Relaxed structures: As3Se4

Sheets with different numbers of (0001) layers were taken from layered As3Se4, stacked as in the bulk. Each sheet stands free in vacuum, and its atoms and in-plane lattice relaxed.

As3Se4 (R-3m), relaxed in r2SCAN+D3(BJ) (our DFT code):
{"group": "R-3m", "cell": {"a": 3.894, "c": 36.17}, "sites": [["As", "3a", 0, 0, 0], ["As", "6c", 0, 0, 0.4245], ["Se", "6c", 0, 0, 0.1279], ["Se", "6c", 0, 0, 0.291]]}

As3Se4 (R-3m), relaxed in rVV10 (VASP):
{"group": "R-3m", "cell": {"a": 4.015, "c": 36.407}, "sites": [["As", "3a", 0, 0, 0], ["As", "6c", 0, 0, 0.4272], ["Se", "6c", 0, 0, 0.1309], ["Se", "6c", 0, 0, 0.2904]]}

As3Se4 (R-3m), relaxed in vdW-DF3-opt1 (Quantum ESPRESSO):
{"group": "R-3m", "cell": {"a": 3.928, "c": 35.245}, "sites": [["As", "3a", 0, 0, 0], ["As", "6c", 0, 0, 0.4265], ["Se", "6c", 0, 0, 0.1316], ["Se", "6c", 0, 0, 0.2898]]}

As3Se4 (R-3m), relaxed in r2SCAN+rVV10 (our DFT code):
{"group": "R-3m", "cell": {"a": 3.9, "c": 36.24}, "sites": [["As", "3a", 0, 0, 0], ["As", "6c", 0, 0, 0.4245], ["Se", "6c", 0, 0, 0.1279], ["Se", "6c", 0, 0, 0.291]]}

As3Se4 (R-3m), relaxed in rev-vdW-DF2 (CP2K):
{"group": "R-3m", "cell": {"a": 3.958, "c": 35.857}, "sites": [["As", "3a", 0, 0, 0], ["As", "6c", 0, 0, 0.4263], ["Se", "6c", 0, 0, 0.1308], ["Se", "6c", 0, 0, 0.2902]]}

A sheet of As3Se4 (R-3m), 1 layer, relaxed in r2SCAN+D3(BJ) (our DFT code):
7
Lattice="3.8837 0 0 -1.9419 3.3634 0 0 0 22.5054" pbc="T T F"
Se 0 0 6.593
As 0 2.242 7.903
Se 1.942 1.121 9.712
As 0 0 11.253
Se 0 2.242 12.793
As 1.942 1.121 14.602
Se 0 0 15.913

A sheet of As3Se4 (R-3m), 1 layer, relaxed in rVV10 (VASP):
7
Lattice="3.9802 0 0 -1.9901 3.447 0 0 0 22.5054" pbc="T T F"
Se 0 0 6.426
As 0 2.298 7.753
Se 1.99 1.149 9.67
As 0 0 11.253
Se 0 2.298 12.835
As 1.99 1.149 14.752
Se 0 0 16.08

A sheet of As3Se4 (R-3m), 1 layer, relaxed in vdW-DF3-opt1 (Quantum ESPRESSO):
7
Lattice="3.8972 0 0 -1.9486 3.3751 0 0 0 22.5054" pbc="T T F"
Se 0 0 6.566
As 0 2.25 7.89
Se 1.949 1.125 9.702
As 0 0 11.253
Se 0 2.25 12.804
As 1.949 1.125 14.615
Se 0 0 15.939

A sheet of As3Se4 (R-3m), 1 layer, relaxed in r2SCAN+rVV10 (our DFT code):
7
Lattice="3.8864 0 0 -1.9432 3.3657 0 0 0 22.5054" pbc="T T F"
Se 0 0 6.586
As 0 2.244 7.897
Se 1.943 1.122 9.708
As 0 0 11.253
Se 0 2.244 12.797
As 1.943 1.122 14.608
Se 0 0 15.919

A sheet of As3Se4 (R-3m), 1 layer, relaxed in rev-vdW-DF2 (CP2K):
7
Lattice="3.9286 0 0 -1.9643 3.4023 0 0 0 22.5054" pbc="T T F"
Se 0 0 6.512
As 0 2.268 7.849
Se 1.964 1.134 9.689
As 0 0 11.253
Se 0 2.268 12.817
As 1.964 1.134 14.657
Se 0 0 15.993

A sheet of As3Se4 (R-3m), 2 layers, relaxed in r2SCAN+D3(BJ) (our DFT code):
14
Lattice="3.8852 0 0 -1.9426 3.3647 0 0 0 34.6277" pbc="T T F"
Se 0 0 6.621
As 0 2.243 7.944
Se 1.943 1.122 9.724
As 0 0 11.271
Se 0 2.243 12.805
As 1.943 1.122 14.595
Se 0 0 15.92
Se 0 2.243 18.708
As 1.943 1.122 20.032
Se 0 0 21.823
As 0 2.243 23.356
Se 1.943 1.122 24.904
As 0 0 26.684
Se 0 2.243 28.007

A sheet of As3Se4 (R-3m), 2 layers, relaxed in rVV10 (VASP):
14
Lattice="3.9935 0 0 -1.9968 3.4585 0 0 0 34.6277" pbc="T T F"
Se 0 0 6.382
As 0 2.306 7.713
Se 1.997 1.153 9.599
As 0 0 11.179
Se 0 2.306 12.749
As 1.997 1.153 14.638
Se 0 0 15.98
Se 0 2.306 18.648
As 1.997 1.153 19.989
Se 0 0 21.879
As 0 2.306 23.449
Se 1.997 1.153 25.029
As 0 0 26.915
Se 0 2.306 28.246

A sheet of As3Se4 (R-3m), 2 layers, relaxed in vdW-DF3-opt1 (Quantum ESPRESSO):
14
Lattice="3.9046 0 0 -1.9523 3.3815 0 0 0 34.6277" pbc="T T F"
Se 0 0 6.695
As 0 2.254 8.035
Se 1.952 1.127 9.805
As 0 0 11.364
Se 0 2.254 12.906
As 1.952 1.127 14.699
Se 0 0 16.056
Se 0 2.254 18.571
As 1.952 1.127 19.929
Se 0 0 21.722
As 0 2.254 23.264
Se 1.952 1.127 24.823
As 0 0 26.593
Se 0 2.254 27.932

A sheet of As3Se4 (R-3m), 2 layers, relaxed in r2SCAN+rVV10 (our DFT code):
14
Lattice="3.8907 0 0 -1.9453 3.3694 0 0 0 34.6277" pbc="T T F"
Se 0 0 6.608
As 0 2.246 7.93
Se 1.945 1.123 9.713
As 0 0 11.262
Se 0 2.246 12.799
As 1.945 1.123 14.592
Se 0 0 15.919
Se 0 2.246 18.709
As 1.945 1.123 20.035
Se 0 0 21.829
As 0 2.246 23.366
Se 1.945 1.123 24.915
As 0 0 26.698
Se 0 2.246 28.019

A sheet of As3Se4 (R-3m), 2 layers, relaxed in rev-vdW-DF2 (CP2K):
14
Lattice="3.9384 0 0 -1.9692 3.4108 0 0 0 34.6277" pbc="T T F"
Se 0 0 6.555
As 0 2.274 7.899
Se 1.969 1.137 9.705
As 0 0 11.272
Se 0 2.274 12.825
As 1.969 1.137 14.646
Se 0 0 16
Se 0 2.274 18.628
As 1.969 1.137 19.982
Se 0 0 21.802
As 0 2.274 23.355
Se 1.969 1.137 24.923
As 0 0 26.728
Se 0 2.274 28.073
